Relaxed structures from a DFT study of the reaction H2(g) + Cl* → H* + HCl(g) (exchange with a surface group; the molecule's H atom bonds to the surface group's Cl atom, and the rest of the molecule stays on the surface) at a surface Ga atom at the trench's edge on otherwise clean GaAs(001)-β2(2×4)

They can include metastable forms and reference structures, such as a clean host or a free molecule. Learned potentials proposed many of the starting structures, and made any amorphous part.

A slab (As56ClGa44H25), relaxed in r2SCAN+rVV10 with the first 56 atoms held:
126
Lattice="15.9741 0 0 0 15.9741 0 0 0 25" pbc="T T F"
H 0.833 0 6
H 3.16 0 6
H 7.154 0 6
H 8.82 0 6
H 11.147 0 6
H 15.141 0 6
H 3.16 3.994 6
H 4.827 3.994 6
H 7.154 3.994 6
H 11.147 3.994 6
H 12.814 3.994 6
H 15.141 3.994 6
H 0.833 7.987 6
H 3.16 7.987 6
H 7.154 7.987 6
H 8.82 7.987 6
H 11.147 7.987 6
H 15.141 7.987 6
H 3.16 11.981 6
H 4.827 11.981 6
H 7.154 11.981 6
H 11.147 11.981 6
H 12.814 11.981 6
H 15.141 11.981 6
As 1.997 0 6.994
As 5.99 0 6.994
As 9.984 0 6.994
As 13.977 0 6.994
As 1.997 3.994 6.994
As 5.99 3.994 6.994
As 9.984 3.994 6.994
As 13.977 3.994 6.994
As 1.997 7.987 6.994
As 5.99 7.987 6.994
As 9.984 7.987 6.994
As 13.977 7.987 6.994
As 1.997 11.981 6.994
As 5.99 11.981 6.994
As 9.984 11.981 6.994
As 13.977 11.981 6.994
Ga 1.997 1.997 8.406
Ga 5.99 1.997 8.406
Ga 9.984 1.997 8.406
Ga 13.977 1.997 8.406
Ga 1.997 5.99 8.406
Ga 5.99 5.99 8.406
Ga 9.984 5.99 8.406
Ga 13.977 5.99 8.406
Ga 1.997 9.984 8.406
Ga 5.99 9.984 8.406
Ga 9.984 9.984 8.406
Ga 13.977 9.984 8.406
Ga 1.997 13.977 8.406
Ga 5.99 13.977 8.406
Ga 9.984 13.977 8.406
Ga 13.977 13.977 8.406
As 4.014 2.006 9.806
As 11.973 1.963 9.76
As 0.047 2.077 9.758
As 8.004 2.085 9.808
As 8.002 5.905 9.803
As 4.014 5.979 9.809
As 11.974 9.949 9.759
As 4.013 10.001 9.804
As 8.005 10.048 9.811
As 0.048 10.062 9.757
As 8.004 13.895 9.808
As 4.014 13.968 9.81
As 12.048 5.99 9.915
As 15.955 5.953 9.897
As 15.957 13.941 9.895
As 12.048 13.978 9.902
Ga 8.06 0.004 11.071
Ga 4.065 7.992 11.144
Ga 8.075 7.965 11.084
Ga 4.076 0.001 11.158
Ga 12.334 0.072 11.227
Ga 15.78 0.106 11.159
Ga 12.316 8.071 11.246
Ga 15.765 8.093 11.159
Ga 12.185 3.875 11.291
Ga 15.899 3.92 11.348
Ga 4.09 3.989 11.282
Ga 12.212 11.875 11.263
Ga 15.914 11.91 11.343
Ga 4.097 11.984 11.288
Ga 8.054 11.971 11.344
Ga 8.068 4.005 11.356
As 1.949 0.015 12.45
As 1.94 8.01 12.442
As 10.143 7.968 12.426
As 10.15 15.971 12.42
As 6.089 0.001 12.462
As 6.077 7.996 12.452
As 14.078 0.727 12.816
As 14.033 3.268 12.826
As 2.08 3.987 12.757
As 6.058 3.97 12.83
As 10.079 3.971 12.76
As 14.075 8.724 12.827
As 14.039 11.264 12.811
As 2.086 11.986 12.758
As 6.063 11.985 12.84
As 10.091 11.98 12.769
Ga 9.49 1.843 13.814
Ga 2.681 1.851 13.824
Ga 2.621 6.143 13.797
Ga 2.667 9.848 13.815
Ga 9.512 9.838 13.795
Ga 2.668 14.135 13.805
Ga 9.467 14.124 13.801
Ga 10.067 6.109 14.009
Ga 5.914 6.164 14.031
Ga 6.08 1.78 14.115
Ga 6.049 9.79 14.089
Ga 6.075 14.184 14.102
As 8.017 6.836 15.213
Cl 11.794 6.173 15.332
As 4.133 1.246 15.617
As 8.036 1.249 15.616
As 4.075 6.734 15.603
As 4.118 9.245 15.61
As 8.024 9.288 15.596
As 4.126 14.712 15.604
As 8.026 14.712 15.613
H 8.051 6.37 16.647

A slab (As56ClGa44H27), relaxed in r2SCAN+rVV10 with the first 56 atoms held:
128
Lattice="15.9741 0 0 0 15.9741 0 0 0 25" pbc="T T F"
H 0.833 0 6
H 3.16 0 6
H 7.154 0 6
H 8.82 0 6
H 11.147 0 6
H 15.141 0 6
H 3.16 3.994 6
H 4.827 3.994 6
H 7.154 3.994 6
H 11.147 3.994 6
H 12.814 3.994 6
H 15.141 3.994 6
H 0.833 7.987 6
H 3.16 7.987 6
H 7.154 7.987 6
H 8.82 7.987 6
H 11.147 7.987 6
H 15.141 7.987 6
H 3.16 11.981 6
H 4.827 11.981 6
H 7.154 11.981 6
H 11.147 11.981 6
H 12.814 11.981 6
H 15.141 11.981 6
As 1.997 0 6.994
As 5.99 0 6.994
As 9.984 0 6.994
As 13.977 0 6.994
As 1.997 3.994 6.994
As 5.99 3.994 6.994
As 9.984 3.994 6.994
As 13.977 3.994 6.994
As 1.997 7.987 6.994
As 5.99 7.987 6.994
As 9.984 7.987 6.994
As 13.977 7.987 6.994
As 1.997 11.981 6.994
As 5.99 11.981 6.994
As 9.984 11.981 6.994
As 13.977 11.981 6.994
Ga 1.997 1.997 8.406
Ga 5.99 1.997 8.406
Ga 9.984 1.997 8.406
Ga 13.977 1.997 8.406
Ga 1.997 5.99 8.406
Ga 5.99 5.99 8.406
Ga 9.984 5.99 8.406
Ga 13.977 5.99 8.406
Ga 1.997 9.984 8.406
Ga 5.99 9.984 8.406
Ga 9.984 9.984 8.406
Ga 13.977 9.984 8.406
Ga 1.997 13.977 8.406
Ga 5.99 13.977 8.406
Ga 9.984 13.977 8.406
Ga 13.977 13.977 8.406
As 4.013 2.004 9.808
As 11.973 1.965 9.76
As 0.047 2.075 9.758
As 8.004 2.084 9.81
As 8.002 5.905 9.803
As 4.014 5.978 9.81
As 11.974 9.95 9.759
As 4.013 9.999 9.806
As 0.048 10.064 9.757
As 8.004 10.051 9.811
As 8.004 13.894 9.809
As 4.015 13.969 9.811
As 12.048 5.992 9.915
As 15.955 5.951 9.897
As 15.957 13.941 9.895
As 12.047 13.979 9.902
Ga 8.058 0.003 11.072
Ga 4.065 7.991 11.148
Ga 8.071 7.967 11.081
Ga 4.077 0 11.162
Ga 12.334 0.073 11.227
Ga 15.783 0.104 11.16
Ga 12.314 8.072 11.249
Ga 15.766 8.093 11.155
Ga 12.186 3.878 11.291
Ga 15.9 3.918 11.349
Ga 4.089 3.988 11.282
Ga 12.21 11.879 11.263
Ga 15.916 11.911 11.343
Ga 4.098 11.982 11.287
Ga 8.056 11.971 11.347
Ga 8.071 4.005 11.357
As 1.938 8.005 12.442
As 10.136 7.972 12.419
As 10.151 15.971 12.421
As 1.949 0.014 12.452
As 6.089 0 12.468
As 6.079 7.997 12.456
As 14.078 0.728 12.815
As 14.033 3.267 12.825
As 2.08 3.983 12.758
As 6.058 3.97 12.83
As 10.083 3.975 12.763
As 14.078 8.727 12.824
As 14.038 11.266 12.808
As 2.087 11.984 12.759
As 6.063 11.983 12.842
As 10.092 11.98 12.769
Ga 2.681 1.85 13.826
Ga 9.495 1.845 13.817
Ga 2.621 6.139 13.796
Ga 2.663 9.845 13.815
Ga 9.531 9.837 13.811
Ga 2.672 14.131 13.804
Ga 9.472 14.122 13.803
Ga 10.064 6.118 14.003
Ga 5.914 6.162 14.032
Ga 6.082 1.781 14.118
Ga 6.052 9.789 14.098
Ga 6.078 14.181 14.106
As 8.017 6.837 15.217
H 11.808 9.301 15.248
Cl 11.805 6.215 15.314
H 11.792 10.05 15.261
As 4.133 1.247 15.618
As 8.04 1.248 15.615
As 4.071 6.73 15.604
As 4.113 9.241 15.608
As 8.022 9.289 15.601
As 4.125 14.713 15.603
As 8.031 14.712 15.611
H 8.059 6.366 16.65

A slab (As56ClGa44H27), relaxed in r2SCAN+rVV10 with the first 56 atoms held:
128
Lattice="15.9741 0 0 0 15.9741 0 0 0 25" pbc="T T F"
H 0.833 0 6
H 3.16 0 6
H 7.154 0 6
H 8.82 0 6
H 11.147 0 6
H 15.141 0 6
H 3.16 3.994 6
H 4.827 3.994 6
H 7.154 3.994 6
H 11.147 3.994 6
H 12.814 3.994 6
H 15.141 3.994 6
H 0.833 7.987 6
H 3.16 7.987 6
H 7.154 7.987 6
H 8.82 7.987 6
H 11.147 7.987 6
H 15.141 7.987 6
H 3.16 11.981 6
H 4.827 11.981 6
H 7.154 11.981 6
H 11.147 11.981 6
H 12.814 11.981 6
H 15.141 11.981 6
As 1.997 0 6.994
As 5.99 0 6.994
As 9.984 0 6.994
As 13.977 0 6.994
As 1.997 3.994 6.994
As 5.99 3.994 6.994
As 9.984 3.994 6.994
As 13.977 3.994 6.994
As 1.997 7.987 6.994
As 5.99 7.987 6.994
As 9.984 7.987 6.994
As 13.977 7.987 6.994
As 1.997 11.981 6.994
As 5.99 11.981 6.994
As 9.984 11.981 6.994
As 13.977 11.981 6.994
Ga 1.997 1.997 8.406
Ga 5.99 1.997 8.406
Ga 9.984 1.997 8.406
Ga 13.977 1.997 8.406
Ga 1.997 5.99 8.406
Ga 5.99 5.99 8.406
Ga 9.984 5.99 8.406
Ga 13.977 5.99 8.406
Ga 1.997 9.984 8.406
Ga 5.99 9.984 8.406
Ga 9.984 9.984 8.406
Ga 13.977 9.984 8.406
Ga 1.997 13.977 8.406
Ga 5.99 13.977 8.406
Ga 9.984 13.977 8.406
Ga 13.977 13.977 8.406
As 4.013 2.004 9.808
As 11.973 1.965 9.76
As 0.048 2.076 9.758
As 8.004 2.084 9.81
As 8.002 5.903 9.803
As 4.014 5.978 9.811
As 11.974 9.95 9.758
As 4.013 9.998 9.806
As 8.004 10.05 9.81
As 0.048 10.063 9.758
As 8.004 13.896 9.808
As 4.015 13.969 9.811
As 12.048 5.991 9.915
As 15.956 5.953 9.898
As 15.957 13.941 9.895
As 12.047 13.98 9.902
Ga 8.058 0.004 11.073
Ga 4.065 7.991 11.149
Ga 8.072 7.966 11.079
Ga 4.076 0.001 11.161
Ga 12.334 0.074 11.228
Ga 15.782 0.105 11.16
Ga 12.315 8.072 11.247
Ga 15.763 8.094 11.16
Ga 12.184 3.878 11.292
Ga 15.902 3.92 11.348
Ga 4.091 3.988 11.283
Ga 12.212 11.878 11.261
Ga 15.914 11.911 11.344
Ga 4.096 11.982 11.285
Ga 8.055 11.972 11.344
Ga 8.073 4.004 11.358
As 1.938 8.005 12.445
As 10.138 7.971 12.418
As 10.151 15.971 12.423
As 1.949 0.014 12.452
As 6.088 -0.001 12.467
As 6.081 7.996 12.455
As 14.079 0.73 12.816
As 14.034 3.267 12.823
As 2.081 3.984 12.759
As 6.061 3.969 12.832
As 10.083 3.973 12.765
As 14.072 8.728 12.827
As 14.036 11.267 12.81
As 2.087 11.984 12.76
As 6.062 11.984 12.839
As 10.093 11.979 12.766
Ga 2.681 1.85 13.826
Ga 9.496 1.844 13.821
Ga 2.627 6.14 13.797
Ga 2.668 9.845 13.815
Ga 9.513 9.839 13.792
Ga 2.671 14.132 13.804
Ga 9.47 14.12 13.799
Ga 10.075 6.117 14.005
Ga 5.925 6.163 14.034
Ga 6.082 1.779 14.118
Ga 6.055 9.791 14.092
Ga 6.075 14.179 14.103
As 8.029 6.838 15.22
Cl 11.838 6.209 15.283
As 4.132 1.246 15.618
As 8.037 1.237 15.616
As 4.08 6.731 15.604
As 4.121 9.242 15.608
As 8.032 9.291 15.598
As 4.124 14.712 15.603
As 8.028 14.703 15.608
H 8.063 6.378 16.656
H 10.119 4.311 16.834
H 9.613 3.787 16.992
